Relaxed structures from a DFT study of these cases:
- tricarbonyl(cycloheptatriene)molybdenum adsorbed on amorphous MoO3 with 4.1 OH per nm² (a model of molybdenum's native oxide)
- the reaction Mo(cht)(CO)3 → Mo(cht)(CO)2* + CO (Mo(cht)(CO)3 = tricarbonyl(cycloheptatriene)molybdenum) on amorphous MoO3 with 4.1 OH per nm² (a model of molybdenum's native oxide)
- the reaction O-H* + Mo(cht)(CO)3 → O-Mo(CO)3(cht·H)* (Mo(cht)(CO)3 = tricarbonyl(cycloheptatriene)molybdenum) on amorphous MoO3 with 4.1 OH per nm² (a model of molybdenum's native oxide)

They can include metastable forms and reference structures, such as a clean host or a free molecule. Learned potentials proposed many of the starting structures, and made any amorphous part.

A slab (C10H14Mo25O78), relaxed in r2SCAN+rVV10 with the first 43 atoms held:
127
Lattice="13 0 0 -6.5 11.2583 0 0 0 32.5" pbc="T T F"
O -2.15 4.494 6
O -0.95 9.185 7.229
O 8.567 1.091 7.396
Mo -2.117 4.834 7.626
O -1.539 6.527 7.747
O 6.435 5.624 7.984
O 9.152 5.327 8.115
O -0.499 4.086 8.322
O 10.257 3.019 8.43
O 5.812 8.746 8.506
O 2.169 2.164 8.592
O 3.189 4.625 8.637
Mo -1.074 8.255 8.609
O 0.763 7.199 8.722
Mo 8.962 1.84 8.828
O 2.924 8.847 8.979
O 7.749 3.328 9.081
Mo 7.602 5.463 9.164
O -2.623 8.65 9.317
O 4.824 2.537 9.488
Mo 2.947 3.269 9.6
O 0.022 9.267 9.84
O 9.829 0.616 9.915
O -0.38 1.605 9.937
O 7.693 7.056 9.885
Mo 1.635 8.255 9.87
Mo -0.29 3.282 9.985
O -5.095 9.765 10.029
O 7.378 1.193 10.089
Mo 6.277 8.704 10.109
O -2.503 11.09 10.23
Mo 6.331 2.698 10.397
O 1.331 3.843 10.587
O 6.424 4.612 10.554
O -1.199 6.78 10.633
O 5.244 7.024 10.683
O 5.21 9.742 10.908
Mo -3.538 9.984 10.949
O 9.081 5.018 10.977
O -1.529 3.874 11.064
O 2.178 7.141 11.236
O 3.85 4.557 11.278
O 2.118 9.838 11.312
O 3.052 2.05 11.435
Mo 9.025 0.252 11.62
O 9.064 2.443 11.695
Mo 4.915 5.755 11.887
O -2.706 8.603 11.989
O 5.972 2.439 12.055
Mo 9.657 4.031 12.284
Mo -1.517 7.232 12.252
O -4.09 10.902 12.346
O 7.101 8.304 12.409
O 10.315 0.194 12.673
O 7.529 0.5 12.838
O 0.148 7.705 12.814
O -2.178 5.76 12.897
O 0.864 2.057 12.996
Mo 2.752 1.705 13.117
O 6.103 5.102 13.108
O 3.926 6.68 13.069
Mo 1.967 7.072 13.216
O 11.091 3.102 13.476
O 4.564 0.716 13.6
O 8.573 4.379 13.605
O 3.344 3.089 13.866
O 1.528 5.594 13.887
Mo 6.281 1.144 13.982
Mo 7.043 8.396 14.143
Mo -0.523 2.271 14.225
O -1.967 7.999 14.496
O 2.225 8.219 14.465
O 6.558 2.824 14.641
O 5.674 9.32 14.712
O 11.952 0.722 14.869
O 2.177 0.77 14.876
Mo 6.72 4.712 14.926
O 7.053 6.725 14.856
O -4.49 9.086 14.854
H -2.242 10.75 14.98
H 2.887 9.515 15.088
O 6.572 0.194 15.333
O -2.026 5.13 15.429
O 0.073 3.173 15.515
O 3.292 10.345 15.47
O 5.295 4.884 15.774
O -2.476 10.406 15.867
H 8.324 6.877 15.962
Mo -2.671 8.397 16.008
O 7.972 4.643 16.234
Mo 4.871 10.58 16.345
H -0.232 5.656 16.373
O -3.828 6.918 16.458
Mo -4.365 11.197 16.463
H 0.884 7.767 16.62
Mo 9.946 4.657 16.68
O -6.096 10.877 16.675
O 10.106 2.916 16.775
H 2.982 4.398 17.032
H 10.568 1.633 17.156
C 0.511 5.747 17.157
O -1.504 7.904 17.181
C 1.225 6.962 17.264
O 10.899 0.669 17.433
O 4.983 9.246 17.364
O -3.892 9.463 17.461
O 2.528 1.119 17.587
C 2.547 7.157 17.808
H 2.885 8.185 17.873
H -4.627 9.007 17.885
H -0.165 3.969 18.065
C 0.585 4.75 18.144
C 3.11 4.718 18.075
O -2.341 5.305 18.148
C 3.415 6.179 18.116
H 4.418 6.48 18.403
H 3.957 4.152 18.467
Mo -0.741 6.719 18.792
C 1.851 4.348 18.863
H 1.815 3.262 18.98
C 0.452 8.025 19.638
C -2.263 7.586 19.846
H 1.919 4.757 19.874
O 1.133 8.772 20.192
C -0.358 5.663 20.41
O -3.114 8.06 20.437
O -0.132 5.092 21.382

A slab (C10H14Mo25O78), relaxed in r2SCAN+rVV10 with the first 43 atoms held:
127
Lattice="13 0 0 -6.5 11.2583 0 0 0 32.5" pbc="T T F"
O -2.151 4.494 6
O -0.95 9.185 7.229
O 8.567 1.091 7.396
Mo -2.117 4.834 7.626
O -1.539 6.527 7.747
O 6.435 5.624 7.984
O 9.152 5.327 8.115
O -0.499 4.087 8.322
O 10.257 3.019 8.43
O 5.813 8.746 8.506
O 2.169 2.164 8.592
O 3.189 4.625 8.637
Mo -1.074 8.255 8.609
O 0.763 7.199 8.722
Mo 8.963 1.84 8.828
O 2.924 8.847 8.979
O 7.749 3.328 9.081
Mo 7.602 5.463 9.164
O -2.623 8.65 9.317
O 4.824 2.537 9.488
Mo 2.947 3.269 9.6
O 0.022 9.267 9.84
O 9.829 0.616 9.915
O -0.38 1.605 9.937
O 7.693 7.056 9.885
Mo 1.635 8.255 9.87
Mo -0.291 3.282 9.985
O -5.095 9.765 10.029
O 7.378 1.193 10.089
Mo 6.277 8.704 10.109
O -2.503 11.09 10.23
Mo 6.331 2.698 10.397
O 1.331 3.843 10.587
O 6.424 4.612 10.554
O -1.199 6.78 10.633
O 5.244 7.024 10.683
O 5.21 9.742 10.908
Mo -3.538 9.984 10.949
O 9.081 5.018 10.977
O -1.529 3.874 11.064
O 2.178 7.141 11.236
O 3.85 4.557 11.278
O 2.118 9.838 11.312
O 3.035 2.065 11.424
Mo 9.023 0.25 11.629
O 9.062 2.466 11.715
Mo 4.92 5.752 11.888
O -2.688 8.598 11.999
O 5.989 2.405 12.05
Mo 9.696 4.037 12.266
Mo -1.463 7.27 12.251
O -4.113 10.886 12.337
O 7.162 8.277 12.394
O 10.35 0.208 12.642
O 0.174 7.834 12.707
O 7.603 0.503 12.925
O 0.82 1.899 12.956
O -2.048 5.759 13.009
Mo 2.786 1.682 13.104
O 6.13 5.182 13.096
O 3.876 6.653 13.121
Mo 1.998 7.105 13.197
O 4.505 0.814 13.492
O 11.132 3.045 13.452
O 8.71 4.414 13.671
O 3.167 3.127 13.888
O 1.373 5.676 13.852
Mo 6.246 1.152 13.954
Mo 7.139 8.356 14.128
Mo -0.505 2.177 14.176
O 2.172 8.292 14.437
O -1.768 8.013 14.481
O 6.578 2.772 14.589
H -1.634 5.517 14.65
O 5.716 9.217 14.734
O -4.4 9.115 14.77
O 2.204 0.716 14.926
O 12.016 0.658 14.893
Mo 6.759 4.713 14.898
O 7.236 6.706 14.888
H 2.876 9.53 14.972
O 6.266 0.136 15.356
O 0.147 3.204 15.398
O 3.364 10.292 15.419
H -0.736 4.501 15.511
O -1.443 5.217 15.58
O 5.391 4.85 15.839
H 8.59 6.741 15.773
H -1.509 10.777 15.756
H 3.543 6.442 15.948
H 3.077 4.155 15.996
Mo -2.425 8.33 16.042
O -2.373 10.296 16.027
O -3.51 6.702 16.197
O 8.101 4.466 16.348
Mo 4.94 10.408 16.31
O 10.421 2.909 16.401
Mo -4.313 10.995 16.403
C 2.742 6.149 16.618
O -6.052 10.629 16.641
Mo 9.875 4.543 16.655
C 2.482 4.769 16.659
H 10.823 1.475 17.024
O -1.201 7.94 17.122
H 2.57 8.191 17.177
O 11.024 0.562 17.398
C 2.164 7.205 17.366
O -3.911 9.146 17.353
O 4.867 9.099 17.371
H 1.705 3.004 17.514
O 2.54 0.845 17.624
C 1.644 4.085 17.559
H -4.691 8.624 17.573
O 10.15 4.823 18.292
C 1.228 7.106 18.398
C 0.766 4.606 18.543
O 5.945 6.396 18.523
C 4.851 6.094 18.637
Mo 2.932 5.533 18.86
C 0.6 5.942 18.922
H 0.985 8.032 18.904
H 0.228 3.874 19.132
C 3.694 3.844 19.632
H -0.056 6.111 19.767
O 4.137 2.892 20.079
C 3.059 6.281 20.716
O 3.138 6.704 21.775

A slab (C10H14Mo25O78), relaxed in r2SCAN+rVV10 with the first 43 atoms held:
127
Lattice="13 0 0 -6.5 11.2583 0 0 0 32.5" pbc="T T F"
O -2.151 4.494 6
O -0.95 9.185 7.229
O 8.567 1.091 7.396
Mo -2.117 4.834 7.626
O -1.539 6.527 7.747
O 6.435 5.624 7.984
O 9.152 5.327 8.115
O -0.499 4.087 8.322
O 10.257 3.019 8.43
O 5.813 8.746 8.506
O 2.169 2.164 8.592
O 3.189 4.625 8.637
Mo -1.074 8.255 8.609
O 0.763 7.199 8.722
Mo 8.963 1.84 8.828
O 2.924 8.847 8.979
O 7.749 3.328 9.081
Mo 7.602 5.463 9.164
O -2.623 8.65 9.317
O 4.824 2.537 9.488
Mo 2.947 3.269 9.6
O 0.022 9.267 9.84
O 9.829 0.616 9.915
O -0.38 1.605 9.937
O 7.693 7.056 9.885
Mo 1.635 8.255 9.87
Mo -0.291 3.282 9.985
O -5.095 9.765 10.029
O 7.378 1.193 10.089
Mo 6.277 8.704 10.109
O -2.503 11.09 10.23
Mo 6.331 2.698 10.397
O 1.331 3.843 10.587
O 6.424 4.612 10.554
O -1.199 6.78 10.633
O 5.244 7.024 10.683
O 5.21 9.742 10.908
Mo -3.538 9.984 10.949
O 9.081 5.018 10.977
O -1.529 3.874 11.064
O 2.178 7.141 11.236
O 3.85 4.557 11.278
O 2.118 9.838 11.312
O 3.072 2.055 11.453
Mo 9.025 0.25 11.622
O 9.064 2.474 11.729
Mo 4.931 5.743 11.878
O 5.964 2.407 12.046
O -2.694 8.599 11.982
Mo -1.457 7.28 12.247
Mo 9.699 4.045 12.27
O 7.131 8.273 12.396
O -4.09 10.887 12.355
O 10.344 0.212 12.646
O 0.176 7.831 12.716
O 7.579 0.506 12.868
O 0.845 1.945 12.942
O -2.041 5.774 13.018
Mo 2.797 1.672 13.126
O 6.137 5.16 13.104
O 3.892 6.65 13.113
Mo 2.015 7.102 13.194
O 11.15 3.06 13.453
O 4.51 0.742 13.657
O 8.726 4.43 13.688
O 1.389 5.668 13.843
O 3.223 3.1 13.916
Mo 6.3 1.134 14.005
Mo 7.067 8.366 14.127
Mo -0.485 2.198 14.17
O -1.809 8.107 14.429
O 2.181 8.301 14.429
O 6.616 2.772 14.611
H -1.643 5.538 14.613
O 5.637 9.236 14.698
O -4.481 9.122 14.789
O 12.009 0.683 14.881
O 2.085 0.755 14.932
Mo 6.748 4.728 14.902
O 7.175 6.722 14.897
H 2.805 9.571 14.911
H -2.257 10.829 14.989
O 3.286 10.367 15.32
O 6.523 0.142 15.351
O 0.136 3.23 15.404
H -0.746 4.542 15.501
O -1.45 5.262 15.556
H 8.57 6.791 15.746
O 5.382 4.839 15.85
O -2.502 10.423 15.854
H 3.511 6.452 15.961
Mo -2.486 8.421 15.979
H 3.078 4.158 16.051
O -3.524 6.768 16.156
Mo 4.833 10.441 16.258
O 10.404 2.966 16.413
O 8.091 4.517 16.359
Mo -4.437 11.046 16.424
Mo 9.871 4.604 16.635
C 2.697 6.161 16.615
C 2.455 4.778 16.682
O 6.846 10.613 16.66
H 10.755 1.509 17.004
O -1.265 8.083 17.079
H 2.473 8.212 17.115
C 2.079 7.225 17.319
O 4.711 9.117 17.295
O 10.926 0.585 17.361
O -3.879 9.27 17.371
O 2.391 0.904 17.645
H 1.676 3.023 17.555
C 1.601 4.104 17.572
H -4.607 8.743 17.718
O -2.828 4.922 18.26
C 1.119 7.136 18.329
C 0.69 4.636 18.52
O 5.85 6.456 18.563
C 4.754 6.155 18.67
H 0.849 8.07 18.805
Mo 2.832 5.602 18.874
C 0.491 5.977 18.863
H 0.145 3.909 19.111
C 3.567 3.947 19.737
H -0.194 6.155 19.683
O 3.992 3.011 20.234
C 2.916 6.433 20.697
O 2.971 6.904 21.738

A slab (C10H14Mo25O78), relaxed in r2SCAN+rVV10 with the first 43 atoms held:
127
Lattice="13 0 0 -6.5 11.2583 0 0 0 32.5" pbc="T T F"
O -2.15 4.494 6
O -0.95 9.185 7.228
O 8.567 1.091 7.396
Mo -2.117 4.834 7.626
O -1.539 6.527 7.747
O 6.435 5.624 7.984
O 9.152 5.327 8.115
O -0.499 4.086 8.322
O 10.257 3.019 8.43
O 5.812 8.746 8.506
O 2.169 2.164 8.592
O 3.189 4.625 8.637
Mo -1.074 8.255 8.609
O 0.763 7.199 8.722
Mo 8.962 1.84 8.828
O 2.924 8.847 8.979
O 7.749 3.328 9.081
Mo 7.602 5.463 9.164
O -2.623 8.65 9.317
O 4.824 2.537 9.488
Mo 2.947 3.269 9.6
O 0.022 9.267 9.84
O 9.829 0.616 9.915
O -0.38 1.605 9.936
O 7.693 7.056 9.885
Mo 1.635 8.255 9.87
Mo -0.29 3.282 9.985
O -5.095 9.765 10.029
O 7.378 1.193 10.089
Mo 6.277 8.704 10.109
O -2.503 11.09 10.23
Mo 6.331 2.698 10.397
O 1.331 3.843 10.587
O 6.424 4.612 10.554
O -1.199 6.78 10.633
O 5.244 7.024 10.683
O 5.21 9.742 10.908
Mo -3.538 9.984 10.949
O 9.081 5.018 10.977
O -1.529 3.874 11.064
O 2.178 7.141 11.236
O 3.85 4.557 11.278
O 2.118 9.838 11.312
O 2.978 2.072 11.457
Mo 9.046 0.247 11.638
O 9.164 2.451 11.744
Mo 4.913 5.756 11.887
O -2.667 8.628 12.01
O 6.002 2.411 12.053
Mo -1.484 7.254 12.249
Mo 9.706 4.065 12.28
O 7.295 8.243 12.341
O -4.135 10.899 12.33
O 10.378 0.17 12.635
O 0.173 7.767 12.74
O 7.631 0.529 12.943
O -2.142 5.784 12.96
Mo 2.792 1.676 13.141
O 6.131 5.182 13.07
O 3.87 6.65 13.115
O 0.841 2.042 13.204
Mo 1.969 7.007 13.183
O 4.523 0.764 13.432
O -1.773 3.216 13.634
O 8.631 4.379 13.619
O 1.373 5.508 13.698
Mo 6.236 1.137 13.948
O 3.302 3.083 13.923
Mo 7.24 8.325 14.071
Mo -0.484 2.312 14.427
O -1.766 7.992 14.511
O 2.096 8.075 14.538
O 6.494 2.762 14.609
O 5.821 9.247 14.585
O 7.283 6.688 14.844
O -4.3 9.049 14.784
O 11.943 0.737 14.885
Mo 6.75 4.71 14.88
H 2.84 9.311 14.912
O 2.286 0.669 14.963
O 3.381 10.131 15.179
O 6.242 0.1 15.338
H 2.274 4.37 15.428
O 0.246 3.069 15.847
O 5.377 4.935 15.802
H 8.678 6.611 15.773
H -1.497 10.736 15.785
H 1.165 6.461 15.965
Mo -2.437 8.304 16.052
O -2.342 10.247 16.124
Mo 4.897 10.28 16.149
O 8.093 4.405 16.261
O -3.455 6.596 16.255
C 2.352 4.744 16.44
Mo -4.336 10.931 16.423
O 10.411 2.884 16.521
O -6.088 10.604 16.583
C 1.725 5.956 16.742
O -1.264 5.147 16.813
H 10.622 1.283 16.941
Mo 9.79 4.476 16.918
H -1.197 6.109 16.959
H 3.094 2.881 17.077
O -1.223 7.822 17.146
O 4.854 8.949 17.168
O 10.841 0.365 17.27
C 2.903 3.889 17.435
O -3.95 9.072 17.359
H -4.734 8.543 17.543
O 2.498 0.739 17.683
Mo 0.485 4.221 17.672
H 4.843 4.47 17.885
C 1.657 6.477 18.054
H 0.943 7.289 18.158
C -0.839 2.786 18.512
C 3.915 4.331 18.46
O 9.589 4.511 18.589
C 1.485 3.241 19.033
H 4.128 3.505 19.144
C 2.677 6.447 19.089
O 11.628 2.099 19.234
C 3.668 5.561 19.246
C 0.059 5.253 19.32
H 2.603 7.26 19.802
O 1.931 2.706 19.954
H 4.369 5.732 20.057
O -0.261 5.753 20.299
